Relaxed structures: Cmc21 WP2(010) on P63/mmc Ru(10-10)

5 cells of WP2(010) on 7 of Ru(10-10), with [001] along [1-21-3]; the film is strained by +1.5% and +0.7% in the plane and −0.4% along its normal. The learned potential PET-MAD placed the film on the substrate, for up to three pairs of terminations. DFT then relaxed up to 6 Å on each side of the interface, with the rest of the substrate held and the rest of the film rigid, and the same atoms of each slab alone.

The interface (60 P, 70 Ru and 30 W atoms), relaxed in r2SCAN+rVV10:
160
Lattice="2.6992 4.2669 0 -13.4958 8.5338 0 0 0 40.32" pbc="T T F"
Ru -2.698 3.196 6.718
Ru 0.001 3.196 6.718
Ru -10.796 7.463 6.718
Ru -8.096 7.463 6.718
Ru -5.397 7.463 6.718
Ru -2.698 7.463 6.718
Ru -10.796 11.73 6.718
Ru -1.348 1.063 7.38
Ru -6.746 5.33 7.38
Ru -4.047 5.33 7.38
Ru -1.348 5.33 7.38
Ru -12.144 9.597 7.38
Ru -9.445 9.597 7.38
Ru -6.746 9.597 7.38
Ru -4.05 3.199 8.904
Ru -1.35 3.199 8.904
Ru 1.349 3.199 8.904
Ru -9.448 7.466 8.904
Ru -6.749 7.466 8.904
Ru -4.05 7.466 8.904
Ru -9.448 11.732 8.904
Ru 0 1.065 9.673
Ru -8.098 5.332 9.673
Ru -5.399 5.332 9.673
Ru -2.699 5.332 9.673
Ru 0 5.332 9.673
Ru -10.797 9.598 9.673
Ru -8.098 9.598 9.673
Ru -2.7 3.2 11.258
Ru -0.001 3.2 11.258
Ru -10.797 7.466 11.258
Ru -8.098 7.466 11.258
Ru -5.399 7.466 11.258
Ru -2.7 7.466 11.258
Ru -10.797 11.733 11.258
Ru -1.35 1.058 12.048
Ru -6.742 5.333 12.027
Ru -4.051 5.33 12.032
Ru -1.353 5.33 12.044
Ru -12.142 9.596 12.016
Ru -9.459 9.594 12.031
Ru -6.747 9.6 12.022
Ru -4.027 3.195 13.612
Ru -1.364 3.191 13.617
Ru 1.32 3.18 13.594
Ru -9.439 7.467 13.592
Ru -6.755 7.468 13.589
Ru -4.052 7.471 13.572
Ru -9.441 11.722 13.557
Ru 0.006 1.036 14.327
Ru -8.089 5.345 14.346
Ru -8.093 9.609 14.345
Ru -5.396 5.341 14.399
Ru -2.712 5.343 14.373
Ru -0.004 5.307 14.364
Ru -10.809 9.599 14.371
Ru -5.357 7.478 15.826
Ru -10.73 11.692 15.787
Ru -0.059 3.113 15.906
Ru -2.659 3.206 15.885
Ru -10.823 7.486 15.905
Ru -8.133 7.485 15.865
Ru -2.731 7.503 15.869
Ru -1.361 0.873 16.627
Ru -6.786 9.567 16.642
Ru -1.399 5.408 16.701
Ru -6.758 5.47 16.731
Ru -9.465 9.506 16.678
Ru -4.039 5.273 16.863
Ru -12.157 9.713 17.064
P -5.317 8.359 17.927
P -10.687 12.186 17.954
P -2.75 7.089 18.059
P -8.019 10.834 18.076
P 0.141 5.67 18.366
W 0.769 3.465 19.277
P -7.079 6.076 19.274
W -7.424 8.571 19.269
W -10.102 10.274 19.317
P -4.368 4.308 19.374
W -2.011 5.149 19.391
W -4.691 6.706 19.444
P -12.43 9.54 19.421
P -9.719 7.858 19.48
P -1.591 2.798 19.584
P -0.285 4.794 21.095
P -5.768 8.208 21.06
P -8.404 9.921 21.055
P -11.122 11.668 21.076
W -6.067 4.682 21.242
W -8.738 6.404 21.241
P -3.009 6.512 21.152
W -0.612 1.318 21.282
W -3.353 3.01 21.314
W -11.443 8.146 21.272
P -1.18 3.425 22.514
P -3.919 5.111 22.502
P -6.603 6.817 22.47
P -9.281 8.536 22.483
P -11.97 10.268 22.482
P 1.518 4.734 23.599
P -1.182 6.441 23.599
P -3.881 8.147 23.599
P -6.58 9.854 23.599
P -9.279 11.561 23.599
W -0.633 4.288 24.771
W -3.332 5.995 24.771
W -6.031 7.702 24.771
W -8.73 9.409 24.771
W -11.429 11.115 24.771
P -0.304 1.81 25.046
P -3.003 3.517 25.046
P -5.702 5.224 25.046
P -8.401 6.931 25.046
P -11.101 8.637 25.046
P 1.045 3.946 26.578
P -1.654 5.653 26.578
P -4.353 7.36 26.578
P -7.053 9.066 26.578
P -9.752 10.773 26.578
W -1.984 2.157 26.852
W -4.683 3.864 26.852
W -7.382 5.57 26.852
W -10.081 7.277 26.852
W -12.78 8.984 26.852
P 0.165 2.603 28.025
P -2.534 4.309 28.025
P -5.233 6.016 28.025
P -7.932 7.723 28.025
P -10.631 9.43 28.025
P 0.157 5.553 29.145
P -2.542 7.259 29.145
P -5.241 8.966 29.145
P -7.94 10.673 29.145
P -10.639 12.38 29.145
W 0.71 3.44 30.355
W -1.989 5.146 30.355
W -4.688 6.853 30.355
W -7.387 8.56 30.355
W -10.086 10.267 30.355
P -1.655 2.684 30.519
P -4.355 4.391 30.519
P -7.054 6.098 30.519
P -9.753 7.805 30.519
P -12.452 9.511 30.519
W -0.632 1.318 32.236
W -3.331 3.025 32.236
W -6.03 4.731 32.236
W -8.73 6.438 32.236
W -11.429 8.145 32.236
P -0.324 4.789 32.28
P -3.023 6.496 32.28
P -5.722 8.203 32.28
P -8.421 9.909 32.28
P -11.12 11.616 32.28
P -1.281 3.278 33.611
P -3.98 4.985 33.611
P -6.679 6.692 33.611
P -9.378 8.399 33.611
P -12.077 10.105 33.611

The strained slab of Cmc21 WP2(010) alone (60 P and 30 W atoms), relaxed in r2SCAN+rVV10:
90
Lattice="2.6992 4.2669 0 -13.4958 8.5338 0 0 0 28.8" pbc="T T F"
P 0.084 5.402 6.602
P -2.615 7.109 6.602
P -5.314 8.816 6.602
P -8.014 10.522 6.602
P -10.713 12.229 6.602
W 0.71 3.405 7.92
W -1.989 5.112 7.92
W -4.688 6.818 7.92
W -7.387 8.525 7.92
W -10.086 10.232 7.92
P -1.692 2.593 8.02
P -4.391 4.3 8.02
P -7.09 6.007 8.02
P -9.79 7.714 8.021
P -12.489 9.421 8.02
P -0.338 4.735 9.669
P -3.037 6.442 9.669
P -5.736 8.148 9.669
P -8.436 9.855 9.669
P -11.135 11.562 9.669
W -0.659 1.241 9.863
W -3.358 2.948 9.863
W -6.057 4.655 9.863
W -8.756 6.362 9.863
W -11.456 8.069 9.863
P -1.204 3.366 11.081
P -3.903 5.072 11.081
P -6.602 6.779 11.081
P -9.301 8.486 11.081
P -12 10.193 11.081
P 1.502 4.682 12.188
P -1.197 6.389 12.188
P -3.896 8.096 12.188
P -6.595 9.803 12.188
P -9.294 11.509 12.188
W -0.648 4.237 13.361
W -3.347 5.944 13.361
W -6.046 7.65 13.361
W -8.745 9.357 13.361
W -11.445 11.064 13.361
P -0.319 1.759 13.636
P -3.018 3.466 13.636
P -5.718 5.173 13.636
P -8.417 6.879 13.636
P -11.116 8.586 13.636
P 1.03 3.895 15.168
P -1.67 5.601 15.168
P -4.369 7.308 15.168
P -7.068 9.015 15.168
P -9.767 10.722 15.168
W -1.999 2.105 15.442
W -4.698 3.812 15.442
W -7.397 5.519 15.442
W -10.096 7.226 15.442
W -12.796 8.932 15.442
P 0.15 2.551 16.615
P -2.549 4.258 16.615
P -5.248 5.965 16.615
P -7.947 7.672 16.615
P -10.647 9.378 16.615
P 0.142 5.501 17.735
P -2.557 7.208 17.735
P -5.257 8.915 17.735
P -7.956 10.621 17.735
P -10.655 12.328 17.735
W 0.695 3.388 18.945
W -2.004 5.095 18.945
W -4.704 6.802 18.945
W -7.403 8.508 18.945
W -10.102 10.215 18.945
P -1.671 2.633 19.109
P -4.37 4.34 19.109
P -7.069 6.046 19.109
P -9.768 7.753 19.109
P -12.467 9.46 19.109
W -0.648 1.266 20.826
W -3.347 2.973 20.826
W -6.046 4.68 20.826
W -8.745 6.387 20.826
W -11.444 8.094 20.826
P -0.339 4.737 20.87
P -3.038 6.444 20.87
P -5.738 8.151 20.87
P -8.437 9.858 20.87
P -11.136 11.565 20.87
P -1.296 3.227 22.201
P -3.995 4.934 22.201
P -6.694 6.64 22.201
P -9.393 8.347 22.201
P -12.093 10.054 22.201
